Relaxed surfaces of CuSZrSe2In (P-3m1)

Miller indices refer to the conventional cell with roughly a = 3.8 Å, c = 20.7 Å. A slab's termination, or an adsorbate's site, needn't be the most stable one. Unless it was free, the lattice is the bulk crystal's, which may come from another functional.

A (0001) slab (2 Cu, 2 In, 2 S, 4 Se and 2 Zr atoms), relaxed in r2SCAN+rVV10 with the first 5 atoms held:
12
Lattice="3.8595 0 0 -1.9298 3.3425 0 0 0 32.7573" pbc="T T F"
Cu 1.93 1.114 13.149
S 0 2.228 13.575
Zr 0 0 15.217
Se 1.93 1.114 16.727
Se 0 2.228 19.767
Se 0 2.228 7.499
Zr 0 0 9.007
S 1.93 1.114 10.649
Cu 0 2.228 11.08
In 0 0 21.124
In 0 0 23.901
Se 1.93 1.114 25.258
